Relaxed surfaces of Ta3B2C2 (P-6m2)

Miller indices refer to the conventional cell with roughly a = 3.1 Å, c = 8.7 Å. A slab's termination, or an adsorbate's site, needn't be the most stable one. Unless it was free, the lattice is the bulk crystal's, which may come from another functional.

A (11-23) slab (32 B, 32 C and 48 Ta atoms), relaxed in PBEsol:
112
Lattice="5.3092 0 0 0 19.6631 0 0 0 27.1761" pbc="T T F"
C 1.588 4.922 7.534
Ta 0.107 6.176 8.214
Ta 0.862 3.256 8.361
Ta 0.077 0.131 8.523
C 1.827 1.231 8.766
C 4.418 4.299 8.764
B 1.828 7.67 8.848
B 3.572 7.665 8.817
C 1.575 14.143 8.868
B 4.474 17.632 8.906
B 0.846 17.716 8.946
Ta 2.666 5.48 9.345
Ta 0.039 15.376 9.524
Ta 3.54 2.443 9.587
Ta 0.113 9.126 9.66
Ta 0.842 12.438 9.65
Ta 2.641 19.091 9.698
C 1.773 10.424 10.08
C 4.384 13.431 10.068
B 3.521 16.834 10.099
B 1.772 16.853 10.142
C 1.779 3.615 10.197
B 0.915 7.002 10.203
B 4.434 6.977 10.206
C 4.459 0.515 10.301
Ta 2.648 14.618 10.651
Ta 0.007 4.787 10.82
Ta 0.896 1.695 10.949
Ta 2.67 8.535 10.894
Ta 3.496 11.594 10.879
Ta 0.011 18.301 11.112
C 4.411 2.904 11.537
B 1.783 6.263 11.544
B 3.55 6.265 11.543
C 4.456 9.636 11.504
C 1.749 12.771 11.491
B 0.881 16.128 11.55
B 4.401 16.126 11.565
C 1.8 19.449 11.654
Ta 2.647 4.061 12.14
Ta 5.289 13.919 12.14
Ta 0.873 10.794 12.181
Ta 3.564 0.966 12.255
Ta 0.015 7.748 12.319
Ta 2.634 17.575 12.388
C 4.404 12.018 12.822
C 1.786 2.179 12.907
B 0.879 5.545 12.914
B 4.41 5.541 12.916
C 1.789 8.89 12.907
B 1.752 15.372 12.9
B 3.519 15.368 12.894
C 4.417 18.727 13.038
Ta 2.63 13.184 13.433
Ta 5.298 3.33 13.518
Ta 3.55 10.07 13.531
Ta 0.895 0.275 13.646
Ta 2.643 7.015 13.658
Ta 5.285 16.824 13.743
C 1.762 11.282 14.138
C 4.444 1.455 14.269
B 1.756 4.804 14.26
B 3.534 4.8 14.263
C 4.44 8.166 14.269
B 0.865 14.64 14.283
B 4.407 14.636 14.276
C 1.749 17.99 14.354
Ta 5.289 12.433 14.788
Ta 2.669 2.597 14.858
Ta 0.91 9.379 14.921
Ta 5.301 6.284 15.036
Ta 2.634 16.089 15.036
Ta 3.528 19.214 14.995
C 4.455 10.56 15.522
B 0.895 4.08 15.633
B 4.438 4.083 15.632
C 1.756 7.441 15.639
B 1.746 13.882 15.611
B 3.535 13.88 15.626
C 1.801 0.709 15.672
C 4.404 17.237 15.685
Ta 2.666 11.707 16.064
Ta 3.551 8.65 16.227
Ta 0.015 1.81 16.282
Ta 0.841 18.414 16.297
Ta 2.662 5.559 16.356
Ta 5.302 15.391 16.525
C 1.804 9.831 16.876
B 3.569 3.343 16.973
B 1.779 3.368 16.97
C 4.434 6.73 16.979
B 4.426 13.155 17.034
B 0.867 13.174 17.077
C 1.729 16.578 17.109
C 4.427 19.584 17.096
Ta 2.767 1.22 17.516
Ta 5.295 10.917 17.478
Ta 3.497 17.571 17.526
Ta 0.885 7.902 17.59
Ta 2.693 14.632 17.652
Ta 0.012 4.865 17.831
B 3.5 12.292 18.23
B 4.483 2.675 18.329
B 1.819 12.376 18.27
C 4.23 15.865 18.308
B 0.917 2.681 18.359
C 1.764 6.046 18.412
C 4.482 9.115 18.41
Ta 2.732 10.214 18.654
Ta 3.517 7.09 18.815
Ta 2.762 4.169 18.962
C 4.243 5.424 19.642

A (11-23) slab (32 B, 32 C and 48 Ta atoms), relaxed in PBEsol:
112
Lattice="5.3092 0 0 0 19.6631 0 0 0 26.881" pbc="T T F"
Ta 0.11 1.412 7.65
C 1.771 2.528 8
C 1.594 15.502 8.07
B 0.853 19.047 8.085
B 4.476 18.963 8.051
Ta 0.043 16.737 8.7
Ta 3.235 3.844 8.787
Ta 2.635 0.758 8.857
Ta 0.853 13.81 8.872
Ta 0.088 10.686 9.054
C 1.744 5.152 9.321
C 1.828 11.783 9.297
C 4.397 14.816 9.272
B 1.778 18.221 9.294
B 3.529 18.191 9.251
C 4.441 1.939 9.353
B 4.499 8.519 9.442
B 0.873 8.618 9.487
Ta 2.657 15.999 9.847
Ta 0.862 3.205 9.977
Ta 0.113 6.32 10.009
Ta 3.534 12.986 10.114
Ta 5.306 0.017 10.235
Ta 2.661 9.984 10.245
C 4.413 4.417 10.581
B 3.554 7.745 10.647
B 1.806 7.768 10.686
C 1.764 14.164 10.712
B 0.888 17.525 10.709
B 4.414 17.52 10.722
C 1.785 1.215 10.759
C 4.469 11.066 10.834
Ta 2.679 5.565 11.237
Ta 3.532 2.45 11.313
Ta 5.297 15.339 11.331
Ta 0.9 12.24 11.475
Ta 2.642 18.988 11.531
Ta 0.025 9.196 11.657
C 1.77 3.634 11.983
C 4.414 0.497 12.138
B 0.903 7.012 12.078
B 4.436 7.011 12.087
C 4.403 13.453 12.054
B 1.759 16.796 12.072
B 3.524 16.797 12.065
C 1.811 10.333 12.19
Ta 0.004 4.82 12.602
Ta 0.891 1.702 12.707
Ta 2.631 14.616 12.661
Ta 3.562 11.517 12.791
Ta 2.655 8.454 12.945
Ta 5.289 18.258 12.863
C 4.426 2.908 13.294
B 1.781 6.248 13.441
B 3.55 6.248 13.441
C 1.78 12.729 13.423
B 0.872 16.079 13.441
B 4.399 16.079 13.441
C 1.78 19.43 13.458
C 4.426 9.588 13.587
Ta 2.655 4.041 13.936
Ta 5.289 13.901 14.018
Ta 3.562 0.979 14.09
Ta 0.891 10.793 14.174
Ta 2.631 17.543 14.22
Ta 0.004 7.675 14.279
C 1.811 2.162 14.691
C 4.414 11.999 14.743
B 0.903 5.483 14.803
B 4.436 5.485 14.794
B 1.759 15.362 14.809
B 3.524 15.361 14.816
C 4.403 18.705 14.827
C 1.77 8.861 14.898
Ta 0.025 3.299 15.224
Ta 0.9 0.255 15.406
Ta 2.642 13.171 15.35
Ta 5.297 16.819 15.55
Ta 2.679 6.93 15.644
Ta 3.532 10.045 15.568
C 4.469 1.429 16.047
C 1.785 11.281 16.122
B 1.806 4.728 16.195
B 3.554 4.751 16.234
B 0.888 14.633 16.172
B 4.414 14.639 16.159
C 1.764 17.995 16.169
C 4.413 8.078 16.3
Ta 2.661 2.512 16.636
Ta 5.306 12.478 16.646
Ta 3.534 19.172 16.767
Ta 0.113 6.176 16.872
Ta 0.862 9.291 16.904
Ta 2.657 16.159 17.034
B 0.873 3.878 17.394
B 4.499 3.976 17.439
C 4.441 10.557 17.528
C 1.828 0.713 17.584
C 1.744 7.343 17.56
B 1.778 13.937 17.587
B 3.529 13.967 17.63
C 4.397 17.343 17.609
Ta 0.088 1.809 17.827
Ta 2.635 11.737 18.024
Ta 0.853 18.349 18.009
Ta 3.235 8.652 18.094
Ta 0.043 15.421 18.181
B 0.853 13.112 18.796
B 4.476 13.195 18.83
C 1.594 16.657 18.811
C 1.771 9.968 18.881
Ta 0.11 11.084 19.231

A (11-23) slab with C2Ta3 beyond the crystal's formula (14 B, 16 C and 24 Ta atoms), relaxed in PBEsol:
54
Lattice="5.3092 0 0 2.6546 9.8315 0 0 0 25.8214" pbc="T T F"
C 1.582 4.973 7.534
Ta 5.367 6.159 8.183
Ta 6.161 3.263 8.343
Ta 0.088 0.159 8.476
C 1.826 1.235 8.746
C 4.405 4.327 8.74
B 3.523 7.792 8.828
B 7.089 7.784 8.854
Ta 2.64 5.518 9.321
Ta 3.543 2.453 9.557
Ta 5.294 9.227 9.653
C 1.77 3.65 10.164
B 4.415 7.024 10.196
B 6.195 7.036 10.184
C 4.457 0.518 10.253
Ta 5.302 4.829 10.787
Ta 0.902 1.704 10.909
Ta 2.659 8.449 11.028
C 4.417 2.917 11.495
B 1.763 6.268 11.549
B 3.53 6.272 11.542
C 4.462 9.61 11.605
Ta 2.644 4.072 12.117
Ta 3.571 0.964 12.217
Ta 5.308 7.723 12.356
C 1.784 2.179 12.849
B 4.408 5.531 12.911
B 6.186 5.531 12.911
C 7.093 8.883 12.972
Ta 5.308 3.339 13.466
Ta 0.916 0.267 13.604
Ta 2.644 6.989 13.705
C 4.461 1.453 14.217
B 1.763 4.794 14.273
B 3.53 4.79 14.28
C 4.417 8.145 14.327
Ta 2.659 2.613 14.793
Ta 6.211 9.358 14.912
Ta 5.302 6.233 15.034
C 1.802 0.712 15.568
B 4.415 4.038 15.625
B 6.194 4.026 15.637
C 7.079 7.412 15.657
Ta 5.293 1.836 16.169
Ta 3.543 8.609 16.264
Ta 2.64 5.544 16.5
B 1.779 3.278 16.967
B 3.522 3.269 16.993
C 4.405 6.735 17.081
C 7.135 9.828 17.076
Ta 2.742 1.071 17.345
Ta 6.161 7.799 17.479
Ta 5.366 4.903 17.638
C 6.891 6.088 18.287

A (11-23) slab (32 B, 32 C and 48 Ta atoms), relaxed in PBEsol:
112
Lattice="5.3092 0 0 0 19.6631 0 0 0 25.7376" pbc="T T F"
Ta 0.777 3.155 7.704
Ta 0.042 0.143 7.823
Ta 2.824 9.84 7.75
C 4.386 4.238 8.049
C 1.798 1.24 8.071
B 1.868 7.701 8.137
C 4.45 10.975 8.12
C 1.535 14.141 8.124
B 3.553 7.799 8.167
B 4.454 17.647 8.201
B 0.825 17.738 8.244
Ta 2.763 5.518 8.747
Ta 0.027 15.411 8.799
Ta 3.531 2.44 8.884
Ta 0.033 9.192 8.944
Ta 0.716 12.44 8.86
Ta 2.612 19.09 8.995
B 0.919 6.953 9.342
C 1.768 3.642 9.449
B 4.479 6.976 9.376
C 1.823 10.373 9.44
C 4.385 13.544 9.412
B 3.509 16.844 9.395
B 1.756 16.87 9.432
C 4.438 0.517 9.602
Ta 2.615 14.622 9.913
Ta 0.015 4.822 10.031
Ta 3.548 11.581 10.095
Ta 0.874 1.721 10.228
Ta 2.695 8.44 10.325
Ta 5.306 18.31 10.414
C 1.738 12.766 10.719
C 4.416 2.91 10.823
B 1.787 6.266 10.809
B 3.559 6.264 10.799
B 0.866 16.139 10.837
C 4.473 9.614 10.852
B 4.393 16.144 10.855
C 1.788 19.457 10.943
Ta 2.659 4.073 11.396
Ta 0.916 10.817 11.431
Ta 5.285 13.949 11.419
Ta 3.553 0.977 11.56
Ta 0.011 7.726 11.613
Ta 2.63 17.592 11.693
C 4.417 12.027 12.087
C 1.797 2.191 12.181
B 0.895 5.548 12.182
B 4.433 5.535 12.189
C 1.782 8.884 12.233
B 1.744 15.377 12.178
B 3.51 15.376 12.17
C 4.419 18.719 12.341
Ta 2.625 13.205 12.7
Ta 0.012 3.363 12.768
Ta 3.559 10.091 12.805
Ta 0.905 0.254 12.933
Ta 2.667 6.982 12.97
Ta 5.279 16.803 13.037
C 1.764 11.289 13.396
C 4.436 1.461 13.505
B 1.778 4.81 13.549
B 3.55 4.797 13.556
C 4.452 8.155 13.557
B 0.855 14.632 13.567
B 4.398 14.631 13.56
C 1.763 17.981 13.65
Ta 5.284 12.417 14.045
Ta 2.666 2.619 14.124
Ta 0.898 9.368 14.178
Ta 0.005 6.273 14.342
Ta 2.63 16.059 14.319
Ta 3.571 19.191 14.307
C 4.442 10.552 14.794
C 1.819 0.731 14.885
B 0.904 4.081 14.939
B 4.442 4.079 14.928
C 1.761 7.436 14.915
B 1.738 13.864 14.883
B 3.52 13.869 14.901
C 4.392 17.243 15.018
Ta 2.652 11.698 15.323
Ta 0.041 1.905 15.412
Ta 3.529 8.625 15.509
Ta 0.894 18.427 15.643
Ta 2.669 5.524 15.706
Ta 5.27 15.386 15.825
C 1.783 9.828 16.135
C 4.423 6.704 16.289
B 4.411 13.139 16.306
B 0.855 13.164 16.343
C 1.73 16.464 16.326
C 4.478 19.636 16.297
B 1.825 3.369 16.361
B 3.573 3.392 16.395
Ta 5.266 10.918 16.742
Ta 2.687 1.153 16.793
Ta 0.876 7.905 16.854
Ta 2.682 14.597 16.938
Ta 3.37 17.569 16.877
Ta 0.108 4.828 16.99
B 3.48 12.271 17.494
B 1.799 12.361 17.536
B 0.898 2.546 17.57
B 4.522 2.644 17.601
C 4.19 15.867 17.613
C 1.795 19.033 17.617
C 1.731 6.107 17.689
C 4.453 9.105 17.666
Ta 2.697 10.202 17.914
Ta 0.169 0.505 17.987
Ta 3.431 7.191 18.034

A (11-23) slab with B2Ta beyond the crystal's formula (32 B, 30 C and 46 Ta atoms), relaxed in PBEsol:
108
Lattice="5.3092 0 0 0 19.6631 0 0 0 25.5263" pbc="T T F"
Ta 0.148 1.474 7.678
Ta 2.775 11.312 7.68
C 1.788 2.575 8.041
C 4.21 5.697 8.028
C 4.462 12.398 8.021
B 1.826 9.191 8.082
B 3.509 9.282 8.124
B 4.496 19.01 8.081
B 0.867 19.084 8.087
Ta 2.698 6.973 8.697
Ta 3.384 4.011 8.782
Ta 0.694 13.708 8.805
Ta 5.302 16.857 8.759
Ta 2.669 0.802 8.877
Ta 5.301 10.636 8.896
C 1.742 5.123 9.323
B 0.881 8.407 9.283
B 4.437 8.435 9.319
C 4.381 14.998 9.256
B 1.8 18.212 9.252
B 3.546 18.233 9.269
C 4.465 1.979 9.382
C 1.815 11.794 9.404
Ta 5.282 6.2 9.816
Ta 0.893 3.177 10.034
Ta 3.565 13.056 10.006
Ta 2.671 16.099 9.973
Ta 0.022 0.058 10.259
Ta 2.666 9.887 10.275
C 4.402 4.355 10.643
C 1.75 14.204 10.637
B 1.759 7.728 10.742
B 3.539 7.725 10.726
B 0.894 17.572 10.744
B 4.425 17.566 10.747
C 1.809 1.22 10.788
C 4.449 11.065 10.8
Ta 2.648 5.54 11.325
Ta 0.006 15.37 11.306
Ta 3.568 2.407 11.376
Ta 0.898 12.271 11.358
Ta 2.659 19.01 11.542
Ta 5.303 9.185 11.576
C 1.773 3.624 12.015
C 4.432 13.462 12.023
B 0.873 6.969 12.062
B 4.414 6.974 12.075
B 1.765 16.811 12.088
B 3.533 16.805 12.077
C 4.427 0.492 12.186
C 1.77 10.327 12.189
Ta 5.293 4.8 12.618
Ta 2.644 14.61 12.619
Ta 0.906 1.685 12.759
Ta 3.561 11.528 12.767
Ta 2.638 8.412 12.908
Ta 5.299 18.265 12.907
C 4.424 2.886 13.338
C 1.772 12.72 13.341
B 0.878 16.07 13.449
B 4.42 16.064 13.439
B 1.759 6.238 13.452
B 3.527 6.243 13.464
C 4.428 9.588 13.511
C 1.778 19.413 13.503
Ta 2.648 4.027 13.95
Ta 0.004 13.865 13.985
Ta 3.552 0.941 14.169
Ta 5.303 7.672 14.202
Ta 0.913 10.805 14.15
Ta 2.661 17.505 14.22
C 1.794 2.148 14.726
C 4.463 11.993 14.738
B 0.884 5.487 14.801
B 4.413 5.484 14.784
B 1.77 15.309 14.779
B 3.549 15.303 14.782
C 1.747 8.857 14.883
C 4.405 18.671 14.889
Ta 0.011 3.325 15.251
Ta 2.677 13.154 15.267
Ta 0.91 0.156 15.52
Ta 3.547 10.036 15.492
Ta 0.017 16.776 15.554
Ta 2.628 7.012 15.711
C 4.47 1.418 16.122
C 1.81 11.233 16.145
B 1.783 4.777 16.208
B 3.536 4.805 16.243
C 4.396 8.089 16.203
B 0.892 14.642 16.258
B 4.455 14.663 16.274
C 1.727 17.878 16.271
Ta 2.647 2.576 16.631
Ta 0.014 12.411 16.65
Ta 0.729 9.201 16.745
Ta 3.348 19.167 16.721
Ta 0.043 6.24 16.83
Ta 2.648 16.018 16.767
B 0.855 3.931 17.402
B 4.481 4.021 17.444
B 3.521 13.791 17.44
B 1.842 13.866 17.446
C 1.807 0.814 17.506
C 1.556 7.516 17.498
C 4.442 10.638 17.485
Ta 0.121 1.9 17.846
Ta 2.803 11.739 17.848

A (11-23) slab with B2C2Ta2 beyond the crystal's formula (16 B, 16 C and 23 Ta atoms), relaxed in PBEsol:
55
Lattice="5.3092 0 0 2.6546 9.8315 0 0 0 25.5263" pbc="T T F"
Ta 5.448 1.468 7.676
C 1.785 2.572 8.042
C 4.215 5.694 8.029
B 7.146 9.177 8.078
B 3.519 9.27 8.111
Ta 2.703 6.968 8.697
Ta 3.388 4.008 8.782
Ta 2.663 0.807 8.875
C 1.746 5.118 9.325
B 4.446 8.434 9.312
B 6.197 8.404 9.277
C 4.467 1.976 9.383
Ta 5.29 6.199 9.816
Ta 0.896 3.177 10.031
Ta 0.025 0.056 10.271
C 4.406 4.354 10.646
B 3.545 7.724 10.723
B 7.074 7.725 10.741
C 1.809 1.225 10.792
Ta 2.652 5.538 11.328
Ta 3.569 2.414 11.375
Ta 5.309 9.188 11.563
C 1.78 3.626 12.018
B 4.42 6.973 12.072
B 6.186 6.97 12.062
C 4.433 0.49 12.187
Ta 5.3 4.802 12.618
Ta 0.91 1.69 12.763
Ta 2.645 8.41 12.909
C 4.433 2.89 13.339
B 1.765 6.239 13.455
B 3.531 6.242 13.464
C 4.434 9.586 13.508
Ta 2.654 4.025 13.963
Ta 3.569 0.967 14.152
Ta 5.307 7.674 14.199
C 1.809 2.155 14.734
B 4.42 5.488 14.785
B 6.2 5.488 14.803
C 7.06 8.858 14.881
Ta 5.334 3.325 15.255
Ta 0.896 0.204 15.496
Ta 2.635 7.013 15.711
C 4.467 1.405 16.143
B 1.791 4.778 16.214
B 3.542 4.808 16.249
C 4.401 8.094 16.202
Ta 2.663 2.573 16.651
Ta 6.043 9.204 16.744
Ta 5.358 6.244 16.83
B 6.173 3.942 17.415
B 4.491 4.035 17.448
C 1.785 0.808 17.484
C 6.87 7.518 17.497
Ta 5.448 1.913 17.85

A (11-23) slab with C6Ta6 beyond the crystal's formula (28 B, 34 C and 48 Ta atoms), relaxed in PBEsol:
110
Lattice="5.3092 0 0 0 19.6631 0 0 0 25.8214" pbc="T T F"
C 1.549 5.014 7.499
C 4.24 14.791 7.535
C 4.571 1.884 7.645
Ta 0.075 6.23 8.174
Ta 2.714 15.985 8.184
Ta 0.764 3.303 8.261
Ta 0.062 0.233 8.382
Ta 3.512 13.088 8.354
Ta 2.747 10 8.501
C 1.754 14.148 8.749
C 1.802 1.2 8.849
C 4.419 4.467 8.788
B 3.529 7.809 8.849
C 4.492 11.071 8.757
B 0.872 17.565 8.815
B 4.445 17.587 8.848
B 1.782 7.811 8.881
Ta 2.629 5.552 9.313
Ta 5.295 15.333 9.326
Ta 3.515 2.389 9.403
Ta 0.893 12.287 9.573
Ta 2.637 19.021 9.642
Ta 5.301 9.248 9.683
C 1.757 3.657 10.119
C 4.445 0.518 10.219
B 0.878 7.047 10.199
B 4.414 7.048 10.216
C 4.426 13.474 10.179
B 1.76 16.835 10.191
B 3.542 16.853 10.178
C 1.808 10.361 10.278
Ta 5.299 4.844 10.779
Ta 2.646 14.652 10.794
Ta 0.894 1.709 10.902
Ta 3.56 11.542 10.936
Ta 0.002 18.271 11.007
Ta 2.661 8.467 11.057
C 4.41 2.928 11.455
B 3.529 6.277 11.546
C 1.76 12.746 11.514
B 0.875 16.094 11.539
B 4.416 16.095 11.547
B 1.765 6.276 11.555
C 4.464 9.615 11.633
C 1.803 19.443 11.577
Ta 2.646 4.073 12.087
Ta 5.298 13.9 12.13
Ta 3.589 0.973 12.183
Ta 0.919 10.799 12.247
Ta 2.644 17.551 12.335
Ta 0.006 7.717 12.376
C 1.788 2.181 12.822
B 0.881 5.531 12.911
B 4.412 5.531 12.911
C 4.437 12.009 12.872
B 1.755 15.363 12.911
B 3.532 15.363 12.911
C 4.437 18.716 12.949
C 1.788 8.881 13
Ta 0.006 3.345 13.445
Ta 2.644 13.174 13.486
Ta 0.919 0.263 13.574
Ta 3.589 10.089 13.639
Ta 2.646 6.989 13.734
Ta 5.298 16.825 13.691
C 4.464 1.447 14.188
C 1.803 11.282 14.245
B 1.765 4.786 14.266
B 3.529 4.785 14.275
B 0.875 14.631 14.283
B 4.416 14.63 14.274
C 1.76 17.979 14.307
C 4.41 8.134 14.367
Ta 2.661 2.595 14.764
Ta 0.002 12.454 14.815
Ta 0.894 9.353 14.92
Ta 3.56 19.183 14.885
Ta 5.299 6.218 15.042
Ta 2.646 16.073 15.027
C 1.808 0.701 15.543
B 0.878 4.015 15.622
B 4.414 4.014 15.605
C 4.445 10.544 15.603
B 1.76 13.891 15.631
B 3.542 13.872 15.643
C 4.426 17.251 15.642
C 1.757 7.405 15.702
Ta 5.301 1.814 16.138
Ta 2.637 11.704 16.179
Ta 0.893 18.438 16.248
Ta 3.515 8.673 16.418
Ta 2.629 5.51 16.508
Ta 5.295 15.392 16.495
B 1.782 3.251 16.941
B 3.529 3.253 16.972
C 4.419 6.595 17.034
C 1.802 9.862 16.973
B 4.445 13.138 16.973
B 0.872 13.16 17.007
C 1.754 16.577 17.072
C 4.492 19.654 17.064
Ta 2.747 1.062 17.321
Ta 0.062 10.829 17.439
Ta 3.512 17.637 17.468
Ta 0.075 4.832 17.647
Ta 0.764 7.759 17.561
Ta 2.714 14.74 17.637
C 4.571 9.178 18.177
C 1.549 6.048 18.323
C 4.24 15.934 18.286
